Relaxed structures from a DFT study of one W atom on free-standing monolayer 1H-WS2 with O in place of one S of the upper face

They can include metastable forms and reference structures, such as a clean host or a free molecule. Learned potentials proposed many of the starting structures, and made any amorphous part.

A slab (OS53W28), relaxed in r2SCAN+rVV10:
82
Lattice="14.2655 8.2362 0 -14.2655 8.2362 0 0 0 17" pbc="T T F"
S -10.726 8.004 6.666
S 10.774 8.096 6.878
S -6.262 5.447 7.042
S 6.284 5.5 7.026
S -0.001 5.648 7.048
S -7.723 8.165 6.954
S -4.658 8.199 7.045
S 7.791 8.216 7.031
S 14.095 8.216 6.959
S -6.317 10.945 7.006
S -9.445 10.994 6.981
S -3.157 10.969 7.045
S -4.864 13.645 7.001
S 4.847 13.644 7.006
S -1.632 13.709 7.042
S 1.519 13.79 7.047
S 1.576 2.942 7.051
S -3.115 5.459 7.099
S 3.164 5.555 7.058
S -1.557 8.272 7.095
S 1.581 8.3 7.094
S 4.693 8.27 7.064
S 0.008 11.019 7.082
S 3.146 11.027 7.071
S 6.341 10.966 7.051
S 9.511 10.974 7.062
S -1.542 2.683 7.182
W -11.936 9.172 8.23
W -11 6.41 8.496
W 12.188 8.848 8.54
W -9.279 9.085 8.49
W 3.222 3.704 8.577
W 10.942 6.337 8.563
W -7.847 6.38 8.571
W -4.706 6.384 8.631
W 4.732 6.436 8.623
W 7.856 6.376 8.591
W -6.254 9.114 8.58
W 9.372 9.101 8.594
W -3.145 9.167 8.636
W 3.151 9.211 8.65
W 6.276 9.153 8.625
W -7.903 11.887 8.564
W -4.778 11.855 8.589
W -1.61 11.911 8.621
W 4.774 11.889 8.615
W 7.93 11.87 8.62
W 1.577 11.985 8.63
W -0.112 14.706 8.603
W -3.182 3.627 8.659
W 0.016 3.992 8.707
W -1.569 6.46 8.681
W 1.587 6.481 8.667
W 0.008 9.208 8.663
W 0.166 1.48 8.786
O 13.713 8.117 9.778
S -9.477 5.505 10.125
S -10.89 8.218 10.056
S -7.811 8.199 10.14
S -9.437 10.924 10.101
S -6.342 10.946 10.145
S 1.562 13.907 10.121
S -1.585 2.636 10.199
S 1.645 2.762 10.209
S -6.314 5.469 10.174
S -3.159 5.464 10.218
S 3.192 5.492 10.191
S 6.309 5.46 10.161
S 10.825 8.091 10.238
S -4.713 8.222 10.189
S 7.818 8.197 10.177
S -1.582 8.301 10.231
S 1.596 8.313 10.232
S 4.716 8.257 10.206
S 9.482 10.937 10.189
S -3.187 10.999 10.188
S 6.335 10.981 10.194
S 0.001 11.064 10.201
S 3.158 11.062 10.199
S -4.847 13.658 10.157
S -1.662 13.752 10.156
S 0.019 5.671 10.334

A slab (OS53W28, net moment 2 μB), relaxed in r2SCAN+rVV10:
82
Lattice="14.2655 8.2362 0 -14.2655 8.2362 0 0 0 17" pbc="T T F"
S -0.172 0.108 6.52
S -1.654 2.842 6.702
S 1.623 2.802 6.731
S 10.984 8.26 6.702
S -1.608 13.678 6.73
S -4.809 2.784 6.786
S 0.002 5.542 6.796
S 9.474 5.476 6.795
S -3.187 5.555 6.807
S 7.868 8.231 6.807
S -6.355 5.522 6.871
S 3.172 5.464 6.867
S 6.313 5.467 6.853
S -7.946 8.236 6.931
S 4.731 8.227 6.864
S -4.753 8.274 6.864
S -1.571 8.284 6.853
S 1.588 8.258 6.869
S -9.514 10.922 6.911
S -6.35 10.98 6.869
S -3.138 11.005 6.867
S 0.057 11.027 6.911
S 3.167 11.012 6.931
S 6.313 10.991 6.87
S -9.505 5.496 6.969
S -11.095 8.147 7.058
S 1.67 13.784 7.058
W 1.303 0.909 8.175
W -1.677 0.976 8.198
W -0.128 14.902 8.175
W -3.198 3.695 8.331
W -0.02 3.668 8.3
W 11.086 6.432 8.299
W 9.474 9.171 8.331
W 3.15 3.618 8.427
W -6.338 3.667 8.407
W 6.336 3.659 8.44
W -4.741 6.431 8.412
W -1.582 6.424 8.382
W 1.575 6.4 8.404
W 4.746 6.391 8.425
W 7.918 6.407 8.382
W 3.174 9.14 8.449
W 6.332 9.139 8.412
W -6.321 9.165 8.45
W -3.155 9.179 8.426
W 0.007 9.168 8.44
W -4.748 11.921 8.404
W -1.551 11.948 8.427
W -7.89 6.402 8.491
W -9.486 9.135 8.536
W 1.618 11.896 8.535
W 4.783 11.881 8.491
W -10.993 6.355 8.751
O -0.224 0.138 9.375
S -1.608 2.733 9.841
S 11.102 8.274 9.841
S 1.482 2.621 9.877
S -4.735 2.742 9.922
S -0.017 5.448 9.926
S -3.153 5.487 9.941
S 9.546 5.539 9.926
S 7.945 8.235 9.94
S -1.522 13.89 9.876
S 4.747 2.774 10.026
S -6.272 5.477 10
S 3.143 5.462 9.976
S 6.353 5.502 9.98
S -1.581 8.232 9.98
S 1.577 8.211 9.995
S 4.766 8.211 9.993
S -4.721 8.252 9.993
S 6.393 10.941 10
S -6.315 11.013 9.995
S -3.152 11.032 9.976
S -0.022 10.987 10.026
S -9.344 5.403 10.131
S -7.84 8.242 10.053
S 3.215 10.918 10.053
W -12.865 7.436 10.234
S -10.733 8.195 10.48
S 1.809 13.446 10.48

A slab (OS53W28, net moment 4 μB), relaxed in r2SCAN+rVV10:
82
Lattice="14.2655 8.2362 0 -14.2655 8.2362 0 0 0 17" pbc="T T F"
S -13.956 8.07 6.672
S -1.566 3.131 6.808
S 10.786 8.048 6.808
S -4.769 2.768 7.037
S 1.611 2.757 7.048
S -9.463 5.477 7.029
S -10.992 8.238 6.994
S -1.57 13.717 7.047
S 1.647 13.657 6.994
S 4.774 2.758 7.068
S -6.32 5.513 7.051
S 3.178 5.493 7.083
S 6.331 5.484 7.081
S -3.178 5.575 7.06
S 0.039 5.559 7.078
S -7.885 8.246 7.059
S 4.743 8.222 7.079
S 7.862 8.223 7.058
S -4.737 8.274 7.079
S -1.572 8.268 7.081
S 1.595 8.251 7.085
S -6.336 10.986 7.084
S -3.156 10.994 7.083
S 0.011 10.979 7.068
S 3.194 10.962 7.059
S 6.343 10.974 7.051
S -4.781 13.68 7.077
W -1.58 0.928 7.359
W -12.626 9.084 8.51
W 0.096 14.647 8.51
W 3.175 3.648 8.631
W -6.337 3.673 8.602
W -3.176 3.717 8.582
W 0.004 3.698 8.604
W -11.058 6.398 8.564
W -7.906 6.41 8.614
W -4.751 6.441 8.631
W -1.572 6.442 8.637
W 7.913 6.398 8.636
W 11.078 6.403 8.603
W -9.479 9.148 8.613
W 6.324 9.15 8.63
W 9.471 9.149 8.582
W -6.327 9.162 8.645
W 0.013 9.169 8.649
W 3.18 9.156 8.645
W -7.922 11.897 8.648
W -1.56 11.918 8.631
W 1.616 11.891 8.613
W 4.773 11.898 8.613
W 1.605 6.428 8.652
W 4.755 6.399 8.652
W -3.152 9.176 8.652
W -4.753 11.89 8.651
W -1.353 0.798 9.592
O -13.962 8.074 9.734
S 1.563 2.666 10.131
S -4.745 2.753 10.129
S -11.091 8.224 10.133
S 1.609 13.75 10.133
S -1.515 13.804 10.131
S -9.502 5.5 10.163
S -6.333 5.493 10.182
S -3.177 5.519 10.179
S 0.021 5.508 10.19
S 3.172 5.47 10.212
S 6.343 5.489 10.215
S -7.917 8.229 10.192
S 4.757 8.237 10.21
S 7.911 8.249 10.178
S -4.743 8.255 10.211
S -1.57 8.256 10.216
S 1.597 8.255 10.217
S -9.512 10.966 10.196
S -6.339 10.983 10.217
S -3.14 11.011 10.212
S 0.024 11.011 10.197
S 3.193 10.998 10.192
S 6.353 10.994 10.181
S -4.747 13.721 10.189
S -1.599 2.974 10.328
S 10.904 8.155 10.326

A slab (OS53W28, net moment 2 μB), relaxed in r2SCAN+rVV10:
82
Lattice="14.2655 8.2362 0 -14.2655 8.2362 0 0 0 17" pbc="T T F"
S -1.589 2.831 6.043
S 1.657 13.681 6.043
S -3.2 5.517 6.129
S -0.007 5.501 6.139
S -1.614 8.24 6.149
S 11.029 8.206 6.096
S 14.213 8.206 6.065
S 3.178 10.943 6.129
S -0.032 10.961 6.129
S 6.329 10.956 6.149
S 9.476 10.964 6.129
S -1.646 13.686 6.096
S 4.76 13.716 6.139
S 1.558 2.684 6.168
S 4.722 2.727 6.191
S -6.362 5.49 6.151
S 3.152 5.453 6.178
S 6.321 5.47 6.19
S 9.48 5.474 6.173
S -11.162 8.244 6.168
S -7.967 8.24 6.177
S -4.789 8.248 6.168
S 1.573 8.219 6.151
S 4.748 8.202 6.169
S 7.913 8.226 6.173
S -6.369 10.976 6.19
S -3.185 10.977 6.173
W -1.654 0.973 7.564
W 0.016 14.554 7.564
W 1.442 0.833 7.729
W 3.124 3.62 7.743
W -3.194 3.669 7.663
W -0.022 3.656 7.682
W -7.946 6.396 7.72
W -4.777 6.407 7.714
W -1.604 6.406 7.701
W 1.566 6.394 7.72
W 4.732 6.382 7.744
W 7.913 6.399 7.745
W 11.092 6.405 7.699
W -9.569 9.132 7.743
W -6.373 9.144 7.744
W -3.189 9.148 7.731
W -0.017 9.142 7.708
W 3.159 9.133 7.714
W 6.327 9.137 7.731
W 9.519 9.155 7.71
W -4.768 11.891 7.745
W -1.579 11.903 7.71
W 1.58 11.873 7.663
W 4.745 11.881 7.701
W 7.908 11.888 7.708
W 3.154 14.626 7.682
W 6.31 3.644 7.756
S -1.61 2.743 9.204
S 1.57 13.708 9.205
S 1.493 2.67 9.278
S 4.707 2.718 9.312
S -4.755 2.755 9.258
S -6.357 5.48 9.277
S -3.185 5.477 9.257
S -0.027 5.474 9.264
S 3.129 5.462 9.299
S 6.321 5.481 9.312
S 9.514 5.493 9.291
S -11.207 8.195 9.278
S -7.971 8.216 9.299
S -4.776 8.225 9.293
S -1.597 8.225 9.278
S 1.567 8.228 9.277
S 4.735 8.225 9.293
S 7.933 8.243 9.29
S 11.181 8.215 9.313
S -6.358 10.971 9.312
S -3.161 10.986 9.29
S 0.008 10.977 9.258
S 3.15 10.976 9.257
S 6.324 10.978 9.278
S 4.727 13.713 9.264
S -1.561 13.813 9.312
W 13.657 7.885 9.576
O 0.264 0.154 10.957

A slab (OS53W28, net moment 4 μB), relaxed in r2SCAN+rVV10:
82
Lattice="14.2655 8.2362 0 -14.2655 8.2362 0 0 0 17" pbc="T T F"
S -1.572 13.332 5.818
W -1.584 14.477 7.627
S -0.055 16.416 7.733
S -1.593 2.746 7.902
S 1.604 2.726 7.911
S -3.17 5.507 7.934
S 0.007 5.514 7.918
S -11.082 8.238 7.946
S 11.149 8.194 7.888
S -1.583 8.282 7.935
S 1.589 8.276 7.948
S -0.012 11.074 7.948
S 4.77 2.758 7.963
S -9.503 5.502 7.974
S -6.335 5.51 7.959
S 3.179 5.504 7.952
S 6.352 5.506 7.993
S 9.507 5.508 8.028
S 4.765 8.248 7.978
S 7.924 8.229 7.989
S -7.924 8.254 7.97
S -4.747 8.278 7.956
S -6.335 11.005 7.985
S 3.179 11.002 7.974
S 6.343 10.989 7.973
S 9.506 10.971 7.951
S -3.146 11.082 7.959
S 1.597 13.735 7.996
W -1.525 0.897 9.438
W -12.738 9.107 9.444
W -6.329 3.674 9.52
W -3.157 3.658 9.487
W 0.004 3.654 9.458
W 3.162 3.658 9.504
W 6.337 3.671 9.547
W -11.084 6.424 9.542
W -7.916 6.422 9.531
W -4.74 6.43 9.509
W -1.579 6.427 9.486
W 1.581 6.424 9.498
W 4.749 6.414 9.538
W 9.532 9.141 9.526
W -9.523 9.166 9.526
W -6.338 9.169 9.532
W -3.15 9.205 9.507
W -0.007 9.201 9.5
W 3.173 9.17 9.529
W 6.35 9.164 9.545
W 1.59 11.918 9.536
W 4.764 11.911 9.541
W -1.567 12.073 9.48
W 7.92 6.419 9.58
W 11.041 6.444 9.649
W -4.749 11.916 9.555
W 0.092 14.735 9.58
O -0.002 0.062 10.551
S -1.546 2.712 11.023
S 1.551 2.69 11.029
S -0.003 5.483 11.039
S -4.733 2.751 11.068
S 4.73 2.755 11.09
S -9.494 5.511 11.101
S -6.315 5.51 11.082
S -3.147 5.494 11.054
S 3.141 5.488 11.075
S 6.315 5.497 11.119
S 4.75 8.249 11.1
S -11.169 8.272 11.07
S -7.933 8.253 11.093
S -4.726 8.266 11.074
S -1.577 8.262 11.055
S 1.565 8.259 11.067
S 7.95 8.269 11.116
S 11.176 8.316 11.101
S -6.34 10.983 11.108
S -0.038 11.046 11.055
S 3.172 10.993 11.1
S 6.358 11.003 11.099
S -3.105 11.051 11.062
S 1.625 13.73 11.144
S -1.529 13.839 11.131
S -4.798 13.696 11.181

A slab (OS53W28, net moment 2 μB), relaxed in r2SCAN+rVV10:
82
Lattice="14.2655 8.2362 0 -14.2655 8.2362 0 0 0 17" pbc="T T F"
S -11.019 8.18 6.043
S 11.018 8.18 6.044
S -0.001 0.044 6.065
S -4.757 2.767 6.129
S -1.591 2.801 6.097
S 1.591 2.801 6.096
S 4.757 2.767 6.129
S -6.323 5.497 6.15
S 6.322 5.497 6.149
S -7.888 8.232 6.13
S 7.887 8.232 6.13
S -4.768 13.711 6.139
S 4.767 13.711 6.139
S -3.167 5.489 6.173
S 0 5.508 6.174
S 3.166 5.489 6.173
S -4.729 8.243 6.169
S -1.577 8.247 6.19
S 1.576 8.247 6.19
S 4.728 8.243 6.169
S -6.331 10.983 6.151
S -3.146 10.999 6.178
S 0 11.003 6.192
S 3.145 10.999 6.178
S 6.33 10.984 6.151
S -1.545 13.764 6.169
S 1.544 13.764 6.169
W -12.596 9.165 7.564
W 12.595 9.164 7.565
W -3.169 3.635 7.711
W 0 3.647 7.7
W 3.168 3.635 7.71
W -6.341 3.663 7.708
W 6.34 3.663 7.708
W -11.089 6.411 7.682
W -7.916 6.406 7.701
W -4.749 6.407 7.731
W -1.585 6.403 7.745
W 1.584 6.403 7.745
W 4.749 6.407 7.731
W 7.916 6.406 7.701
W 11.088 6.411 7.682
W -9.492 9.151 7.664
W -6.329 9.153 7.715
W -3.161 9.167 7.745
W 3.16 9.167 7.744
W 6.329 9.153 7.715
W 9.491 9.151 7.664
W -4.754 11.903 7.72
W -1.573 11.94 7.744
W 1.572 11.94 7.744
W 4.753 11.903 7.72
W 0 14.791 7.73
W 0 9.169 7.756
S -11.086 8.242 9.205
S 11.085 8.242 9.205
S -1.524 2.665 9.313
S 1.524 2.665 9.313
S -9.512 5.506 9.264
S -6.345 5.489 9.279
S -3.172 5.464 9.29
S 0 5.47 9.291
S 3.171 5.464 9.29
S 6.344 5.489 9.279
S 9.511 5.505 9.264
S -7.931 8.239 9.257
S -4.755 8.243 9.293
S -1.586 8.24 9.312
S 1.586 8.24 9.312
S 4.754 8.243 9.293
S 7.93 8.239 9.257
S -9.502 10.96 9.258
S -6.342 10.985 9.277
S -3.166 11.014 9.3
S 0 11.02 9.313
S 3.165 11.014 9.3
S 6.342 10.985 9.277
S 9.502 10.96 9.259
S -1.566 13.828 9.279
S 1.565 13.828 9.279
W 0.001 0.687 9.577
O 0.002 16.15 10.957
